Relaxed structures: Zn0.0625Mg0.9375S0.75Se0.25/MgS on ZnSe(001)

Each layer is strained to the substrate's lattice, and an alloy is one quasirandom cell.

Bulk Zn0.0625Mg0.9375S0.75Se0.25, strained in its (001) plane (15 Mg, 12 S, 4 Se and 1 Zn atoms), relaxed in r2SCAN+rVV10:
32
Lattice="7.9861 0 0 0 7.9861 0 0 0 11.5555" pbc="T T T"
Mg 3.996 0.001 0.744
Mg 7.924 3.935 0.747
Mg 4.059 3.995 0.69
Zn 7.967 0.055 0.791
S 1.943 0.01 2.129
S 6.03 0.016 2.137
Se 2.014 3.992 2.181
S 5.977 3.994 2.189
Mg 1.99 1.935 3.647
Mg 5.995 1.995 3.578
Mg 6.009 6.008 3.569
Mg 1.987 6.057 3.642
S 4.019 1.985 5.01
S 7.959 1.991 5.037
S 4.024 6.003 5.009
S 7.962 5.997 5.042
Mg 4.053 0.003 6.425
Mg 4.05 3.99 6.421
Mg 7.927 0.001 6.463
Mg 7.928 3.992 6.459
Se 2.011 0.015 7.931
S 5.976 0.009 7.92
Se 2.005 3.976 7.946
S 5.979 3.964 7.938
Mg 5.934 5.992 9.313
Mg 5.993 1.967 9.398
Mg 1.994 1.987 9.531
Mg 2.052 5.994 9.471
S 7.95 1.929 10.907
S 4.032 1.984 10.865
S 4.039 6.004 10.86
Se 7.942 6.055 10.897

A superlattice of the two layers (46 Mg, 43 S, 5 Se and 2 Zn atoms), relaxed in r2SCAN:
96
Lattice="7.9861 0 0 0 7.9861 0 0 0 34.2515" pbc="T T T"
Mg 4.046 3.994 0.696
Mg 7.936 3.997 0.704
Zn 7.983 0.001 0.764
Mg 3.982 7.985 0.755
S 1.936 7.983 2.138
S 6.038 7.983 2.113
Se 1.999 3.995 2.186
S 5.99 3.995 2.158
Mg 6.007 1.986 3.546
Mg 1.975 1.927 3.646
Mg 6.003 5.999 3.556
Mg 1.979 6.058 3.656
S 4.026 1.98 4.99
S 7.948 1.986 5.034
S 4.026 6.002 5.014
S 7.948 5.996 5.041
Mg 4.063 0.01 6.432
Mg 4.051 3.978 6.421
Mg 7.916 0 6.46
Mg 7.922 3.989 6.451
Se 2.007 0.014 7.925
S 5.978 0.012 7.93
Se 2 3.97 7.943
S 5.979 3.973 7.941
Mg 5.938 5.999 9.332
Mg 5.996 1.976 9.394
Mg 1.988 1.979 9.531
Mg 2.049 5.996 9.467
S 7.945 1.929 10.912
S 4.034 1.987 10.864
S 4.035 6.002 10.866
Se 7.945 6.044 10.911
Mg 4.009 0.005 12.301
Mg 7.915 3.924 12.323
Mg 4.074 3.993 12.256
Zn 7.964 0.054 12.359
S 1.951 0.017 13.681
S 6.028 0.016 13.716
Se 2.019 3.986 13.745
S 5.976 3.985 13.779
Mg 1.992 1.926 15.213
Mg 5.993 1.984 15.178
Mg 6.005 6.009 15.153
Mg 1.982 6.069 15.189
S 4.002 1.975 16.607
S 7.977 1.984 16.615
S 4.003 6.019 16.58
S 7.977 6.009 16.606
Mg 7.976 0.001 18.042
Mg 0.002 3.999 18.008
Mg 3.992 4.004 17.988
Mg 4.004 7.982 18.038
S 1.998 0 19.441
S 2.002 3.999 19.421
S 5.985 3.999 19.421
S 5.989 0 19.46
Mg 1.999 2.004 20.847
Mg 5.989 2.01 20.853
Mg 1.998 5.987 20.852
Mg 5.99 5.982 20.858
S 0.003 2.001 22.267
S 3.993 2.001 22.268
S 0.003 5.989 22.271
S 3.993 5.99 22.271
Mg 0.001 0.004 23.686
Mg 3.994 0.003 23.685
Mg 0.002 3.994 23.687
Mg 3.994 3.995 23.686
S 1.999 0.002 25.105
S 5.99 0.002 25.105
S 1.999 3.994 25.1
S 5.99 3.994 25.101
Mg 2.001 2.002 26.519
Mg 5.987 2.001 26.521
Mg 2.001 5.987 26.518
Mg 5.988 5.988 26.52
S 0.003 2.005 27.93
S 3.993 2.009 27.943
S 0.002 5.983 27.93
S 3.993 5.979 27.942
Mg 0.007 0.001 29.331
Mg 3.988 0.001 29.34
Mg 0.001 3.994 29.358
Mg 3.993 3.994 29.383
S 5.995 0.001 30.734
S 1.993 0.001 30.754
S 1.983 3.993 30.796
S 6.004 3.994 30.794
Mg 1.984 1.978 32.194
Mg 6.003 1.966 32.178
Mg 1.984 6.01 32.193
Mg 6.003 6.021 32.177
S 7.979 1.927 33.629
S 4.001 1.979 33.574
S 4.001 6.007 33.571
S 7.979 6.062 33.626
